Relaxed structures from a DFT study of gaseous IrO2(OH); name: hydroxodioxoiridium

They can include metastable forms and fragments. An ion may have rearranged or come apart. Learned potentials proposed many of the starting structures.

The neutral form of IrO2(OH) (1 H, 1 Ir and 3 O atoms, singlet), relaxed in ωB97X-D3(BJ):
5
pbc="F F F"
Ir 0.556 -0.128 -0.179
O 0.725 -1.764 -0.469
O 1.394 1.267 -0.551
O -0.952 0.234 0.881
H -1.722 0.391 0.319

The cation of IrO2(OH) (1 H, 1 Ir and 3 O atoms, charge +1, doublet), relaxed in ωB97X-D3(BJ):
5
pbc="F F F"
Ir 0.559 -0.121 -0.081
O 0.81 -1.681 -0.573
O 1.426 1.176 -0.635
O -0.956 0.226 0.831
H -1.84 0.401 0.457

The anion of IrO2(OH) (1 H, 1 Ir and 3 O atoms, charge -1, doublet), relaxed in ωB97X-D3(BJ):
5
pbc="F F F"
Ir 0.488 -0.1 -0.215
O 0.756 -1.735 -0.721
O 1.364 1.289 -0.765
O -0.895 0.196 1.092
H -1.713 0.35 0.608
